Relaxed structures: P-3m1 MgO2H2(0001) on C2/m MnPS3(001)

4 cells of MgO2H2(0001) on 1 of MnPS3(001), with [2-1-10] along [1-10]; the film is strained by −3.4% and −3.4% in the plane and +1.4% along its normal. The learned potential PET-MAD placed the film on the substrate, for up to three pairs of terminations. DFT then relaxed up to 6 Å on each side of the interface, with the rest of the substrate held and the rest of the film rigid, and the same atoms of each slab alone.

The interface (32 H, 16 Mg, 6 Mn, 32 O, 6 P and 18 S atoms), relaxed in r2SCAN+rVV10:
110
Lattice="3.0137 -5.2192 0 6.0274 0 0 0 0 50.4" pbc="T T F"
S 3.032 -3.523 6.904
S 6.046 -1.696 6.904
S 3.108 0 6.912
P 5.069 0 7.424
Mn 5.066 -3.475 8.521
Mn 2.052 -1.744 8.521
P 5.063 0 9.618
S 7.1 -3.523 10.138
S 4.086 -1.696 10.138
S 0.997 0 10.13
S 5.019 -3.523 13.401
S 2.006 -1.696 13.401
S 5.095 0 13.409
P 1.029 0 13.921
Mn 7.054 -3.475 15.018
Mn 4.04 -1.744 15.018
P 1.023 0 16.115
S 3.06 -3.523 16.635
S 6.074 -1.696 16.635
S 2.985 0 16.627
S 7.009 -3.519 19.887
S 3.994 -1.7 19.885
S 1.05 0 19.895
P 6.03 -5.218 20.407
Mn 3.016 -3.482 21.504
Mn 6.019 -1.743 21.503
P 3.014 -0.001 22.605
S 5.046 -3.523 23.131
S 2.027 -1.706 23.099
S 4.975 -0.003 23.129
H 3.708 -4.145 25.487
H 6.742 -4.1 25.494
H 2.159 -1.568 25.513
H 5.202 -1.537 25.49
O 3.683 -4.168 26.441
O 6.701 -4.161 26.445
O 5.193 -1.562 26.444
O 2.177 -1.556 26.465
Mg 5.192 -5.033 27.5
Mg 8.207 -5.036 27.499
Mg 3.685 -2.427 27.504
Mg 6.7 -2.424 27.515
O 2.18 -3.299 28.576
O 5.191 -3.295 28.571
O 0.671 -0.682 28.574
O 3.687 -0.684 28.567
H 2.233 -3.267 29.533
H 5.205 -3.327 29.53
H 0.612 -0.703 29.532
H 3.673 -0.648 29.526
H 3.699 -4.19 30.164
H 6.752 -4.129 30.165
H 5.143 -1.583 30.165
H 2.159 -1.52 30.164
O 3.685 -4.16 31.122
O 6.699 -4.16 31.122
O 2.179 -1.551 31.122
O 5.192 -1.551 31.122
Mg 5.193 -5.031 32.187
Mg 8.206 -5.031 32.187
Mg 3.686 -2.421 32.187
Mg 6.699 -2.421 32.187
O 2.178 -3.292 33.251
O 5.192 -3.292 33.251
O 0.671 -0.682 33.251
O 3.685 -0.682 33.251
H 2.181 -3.293 34.214
H 5.195 -3.293 34.214
H 0.674 -0.684 34.214
H 3.688 -0.684 34.214
H 3.689 -4.161 34.796
H 6.703 -4.161 34.796
H 2.182 -1.551 34.796
H 5.196 -1.551 34.796
O 3.685 -4.16 35.759
O 6.699 -4.16 35.759
O 2.179 -1.551 35.759
O 5.192 -1.551 35.759
Mg 5.193 -5.031 36.824
Mg 8.206 -5.031 36.824
Mg 3.686 -2.421 36.824
Mg 6.699 -2.421 36.824
O 2.178 -3.292 37.887
O 5.192 -3.292 37.887
O 0.671 -0.682 37.887
O 3.685 -0.682 37.887
H 2.181 -3.293 38.85
H 5.195 -3.293 38.85
H 0.674 -0.684 38.85
H 3.688 -0.684 38.85
H 3.684 -4.162 39.474
H 6.697 -4.162 39.474
H 2.177 -1.552 39.474
H 5.191 -1.552 39.474
O 3.683 -4.163 40.431
O 6.697 -4.163 40.431
O 2.177 -1.553 40.431
O 5.19 -1.553 40.431
Mg 5.19 -5.032 41.502
Mg 8.204 -5.032 41.502
Mg 3.683 -2.423 41.502
Mg 6.697 -2.423 41.502
O 2.176 -3.293 42.553
O 5.189 -3.293 42.553
O 0.669 -0.683 42.553
O 3.683 -0.683 42.553
H 2.184 -3.299 43.505
H 5.197 -3.299 43.505
H 0.677 -0.689 43.505
H 3.691 -0.689 43.505

The strained slab of P-3m1 MgO2H2(0001) alone (32 H, 16 Mg and 32 O atoms), relaxed in r2SCAN+rVV10:
80
Lattice="3.0137 -5.2192 0 6.0274 0 0 0 0 32" pbc="T T F"
H 3.692 -4.165 6.987
H 6.705 -4.165 6.987
H 2.185 -1.556 6.987
H 5.199 -1.556 6.987
O 3.688 -4.163 7.941
O 6.702 -4.163 7.941
O 2.181 -1.554 7.941
O 5.195 -1.554 7.941
Mg 5.195 -5.033 8.999
Mg 8.208 -5.033 8.999
Mg 3.688 -2.424 8.999
Mg 6.702 -2.424 8.999
O 2.181 -3.293 10.067
O 5.195 -3.293 10.067
O 0.674 -0.684 10.067
O 3.688 -0.684 10.067
H 2.18 -3.292 11.026
H 5.193 -3.292 11.026
H 0.673 -0.682 11.026
H 3.686 -0.682 11.026
H 3.686 -4.161 11.661
H 6.699 -4.161 11.661
H 2.179 -1.552 11.661
H 5.193 -1.552 11.661
O 3.686 -4.161 12.62
O 6.699 -4.161 12.62
O 2.179 -1.551 12.62
O 5.192 -1.551 12.62
Mg 5.193 -5.031 13.684
Mg 8.207 -5.031 13.684
Mg 3.686 -2.422 13.684
Mg 6.7 -2.422 13.684
O 2.178 -3.292 14.748
O 5.192 -3.292 14.748
O 0.671 -0.683 14.748
O 3.685 -0.683 14.748
H 2.181 -3.294 15.711
H 5.195 -3.294 15.711
H 0.674 -0.684 15.711
H 3.688 -0.684 15.711
H 3.689 -4.161 16.293
H 6.703 -4.161 16.293
H 2.182 -1.552 16.293
H 5.196 -1.552 16.293
O 3.686 -4.161 17.256
O 6.699 -4.161 17.256
O 2.179 -1.551 17.256
O 5.192 -1.551 17.256
Mg 5.193 -5.031 18.321
Mg 8.207 -5.031 18.321
Mg 3.686 -2.422 18.321
Mg 6.7 -2.422 18.321
O 2.178 -3.292 19.384
O 5.192 -3.292 19.384
O 0.671 -0.683 19.384
O 3.685 -0.683 19.384
H 2.181 -3.294 20.348
H 5.195 -3.294 20.348
H 0.674 -0.684 20.348
H 3.688 -0.684 20.348
H 3.684 -4.162 20.971
H 6.698 -4.162 20.971
H 2.177 -1.553 20.971
H 5.191 -1.553 20.971
O 3.684 -4.163 21.928
O 6.697 -4.163 21.928
O 2.177 -1.554 21.928
O 5.191 -1.554 21.928
Mg 5.19 -5.033 23
Mg 8.204 -5.033 23
Mg 3.683 -2.423 23
Mg 6.697 -2.423 23
O 2.176 -3.293 24.05
O 5.19 -3.293 24.05
O 0.669 -0.684 24.05
O 3.683 -0.684 24.05
H 2.184 -3.299 25.003
H 5.198 -3.299 25.003
H 0.677 -0.689 25.003
H 3.691 -0.689 25.003
